Relaxed structures: Au(001) on ZnF2(110) (rutile structure)

The metal film is strained to fit the substrate, and the learned potential PET-MAD placed it. DFT then relaxed the substrate's upper half and the film's two nearest planes, with the rest of the film rigid.

The strained film alone (48 Au atoms), relaxed in r2SCAN+rVV10:
48
Lattice="-6.6226 0 0 0 -15.592 0 0 0 28.6386" pbc="T T F"
Au -2.193 -15.178 16.741
Au -3.312 -12.594 16.732
Au -4.439 -10.017 16.738
Au -2.746 -6.09 16.746
Au -3.87 -3.507 16.745
Au -6.076 -13.9 16.76
Au -0.556 -11.292 16.759
Au -1.668 -8.696 16.757
Au -5.573 -7.43 16.758
Au -6.621 -4.799 16.766
Au -1.059 -2.172 16.76
Au -4.96 -0.907 16.753
Au -4.131 -14.543 18.718
Au -1.386 -13.237 18.726
Au -5.239 -11.955 18.724
Au -2.496 -10.647 18.721
Au -6.348 -9.351 18.733
Au -3.598 -8.053 18.707
Au -0.839 -6.743 18.738
Au -4.69 -5.461 18.715
Au -1.932 -4.139 18.717
Au -5.784 -2.854 18.735
Au -3.028 -1.546 18.711
Au -0.275 -0.247 18.731
Au -2.208 -15.194 20.724
Au -6.071 -13.895 20.724
Au -3.312 -12.595 20.724
Au -0.552 -11.296 20.724
Au -4.415 -9.997 20.724
Au -1.656 -8.697 20.724
Au -5.519 -7.398 20.724
Au -2.76 -6.099 20.724
Au 0 -4.799 20.724
Au -3.863 -3.5 20.724
Au -1.104 -2.201 20.724
Au -4.967 -0.901 20.724
Au -4.139 -14.544 22.774
Au -1.38 -13.245 22.774
Au -5.243 -11.946 22.774
Au -2.484 -10.646 22.774
Au -6.347 -9.347 22.774
Au -3.587 -8.048 22.774
Au -0.828 -6.748 22.774
Au -4.691 -5.449 22.774
Au -1.932 -4.15 22.774
Au -5.795 -2.85 22.774
Au -3.036 -1.551 22.774
Au -0.276 -0.252 22.774

The substrate's slab alone (60 F and 30 Zn atoms), relaxed in r2SCAN+rVV10:
90
Lattice="-6.6226 0 0 0 -15.592 0 0 0 28.6386" pbc="T T F"
F -3.312 -12.477 5.5
F -3.312 -9.358 5.5
F -3.312 -6.24 5.5
F -3.312 -3.122 5.5
F -3.312 -0.003 5.5
F -5.395 -14.034 6.633
Zn -3.312 -14.036 6.641
F -1.228 -14.034 6.632
F -5.395 -10.916 6.633
Zn -3.312 -10.917 6.641
F -1.228 -10.916 6.632
F -5.395 -7.797 6.633
Zn -3.312 -7.799 6.641
F -1.228 -7.797 6.632
F -5.395 -4.679 6.633
Zn -3.312 -4.681 6.641
F -1.228 -4.679 6.632
F -5.395 -1.56 6.633
Zn -3.312 -1.562 6.641
F -1.228 -1.561 6.632
Zn -0.001 -12.475 6.827
Zn -0.001 -9.356 6.827
Zn -0.001 -6.238 6.827
Zn -0.001 -3.12 6.827
Zn -0.001 -0.001 6.827
F -3.311 -12.475 8.071
F -3.311 -9.356 8.071
F -3.311 -6.238 8.071
F -3.311 -3.12 8.071
F -3.311 -0.001 8.071
F -0.001 -12.474 8.789
F -0.001 -9.355 8.789
F -0.001 -6.237 8.789
F -0.001 -3.119 8.789
F -0.001 0 8.789
F -4.617 -14.033 10.085
F -2.005 -14.033 10.085
Zn 0 -14.033 10.085
Zn -3.311 -12.474 10.085
F -4.617 -10.914 10.085
F -2.005 -10.914 10.085
Zn 0 -10.914 10.085
Zn -3.311 -9.355 10.085
F -4.617 -7.796 10.085
F -2.005 -7.796 10.085
Zn 0 -7.796 10.085
Zn -3.311 -6.237 10.085
F -4.617 -4.678 10.085
F -2.005 -4.678 10.085
Zn 0 -4.678 10.085
Zn -3.311 -3.118 10.085
F -4.617 -1.559 10.085
F -2.005 -1.559 10.085
Zn 0 -1.559 10.085
Zn -3.311 0 10.085
F 0 -12.474 11.38
F 0 -9.355 11.38
F 0 -6.237 11.38
F 0 -3.119 11.38
F 0 0 11.38
F -3.313 -12.475 12.098
F -3.313 -9.357 12.098
F -3.313 -6.238 12.098
F -3.313 -3.12 12.098
F -3.313 -0.001 12.098
Zn -0.002 -12.474 13.34
Zn -0.002 -9.356 13.34
Zn -0.002 -6.237 13.34
Zn -0.002 -3.119 13.34
Zn -0.002 -0.001 13.34
F -5.397 -14.034 13.535
Zn -3.314 -14.035 13.528
F -1.23 -14.034 13.536
F -5.397 -10.915 13.535
Zn -3.314 -10.917 13.528
F -1.23 -10.915 13.536
F -5.397 -7.797 13.535
Zn -3.314 -7.798 13.528
F -1.23 -7.797 13.536
F -5.397 -4.678 13.535
Zn -3.314 -4.68 13.528
F -1.23 -4.678 13.536
F -5.397 -1.56 13.535
Zn -3.314 -1.561 13.528
F -1.23 -1.56 13.536
F -3.314 -12.476 14.668
F -3.314 -9.357 14.668
F -3.314 -6.239 14.668
F -3.314 -3.12 14.668
F -3.314 -0.002 14.668

The strained film alone (48 Au atoms), relaxed in r2SCAN+rVV10:
48
Lattice="-6.6226 0 0 0 -15.592 0 0 0 28.6386" pbc="T T F"
Au -2.213 -15.208 17.097
Au -6.076 -13.909 17.097
Au -3.317 -12.61 17.097
Au -0.557 -11.31 17.097
Au -4.42 -10.011 17.097
Au -1.661 -8.712 17.097
Au -5.524 -7.412 17.097
Au -2.765 -6.113 17.097
Au -0.005 -4.814 17.097
Au -3.868 -3.514 17.097
Au -1.109 -2.215 17.097
Au -4.972 -0.916 17.097
Au -4.141 -14.556 19.071
Au -1.382 -13.257 19.071
Au -5.245 -11.958 19.071
Au -2.486 -10.658 19.071
Au -6.349 -9.359 19.071
Au -3.589 -8.06 19.071
Au -0.83 -6.76 19.071
Au -4.693 -5.461 19.071
Au -1.934 -4.162 19.071
Au -5.797 -2.862 19.071
Au -3.037 -1.563 19.071
Au -0.278 -0.264 19.071
Au -2.203 -15.2 21.065
Au -6.066 -13.901 21.065
Au -3.307 -12.601 21.065
Au -0.547 -11.302 21.065
Au -4.41 -10.003 21.065
Au -1.651 -8.703 21.065
Au -5.514 -7.404 21.065
Au -2.755 -6.105 21.065
Au -6.618 -4.805 21.065
Au -3.859 -3.506 21.065
Au -1.099 -2.207 21.065
Au -4.962 -0.907 21.065
Au -4.135 -14.55 23.115
Au -1.375 -13.251 23.115
Au -5.238 -11.952 23.115
Au -2.479 -10.652 23.115
Au -6.342 -9.353 23.115
Au -3.583 -8.054 23.115
Au -0.823 -6.754 23.115
Au -4.686 -5.455 23.115
Au -1.927 -4.156 23.115
Au -5.79 -2.856 23.115
Au -3.031 -1.557 23.115
Au -0.271 -0.258 23.115
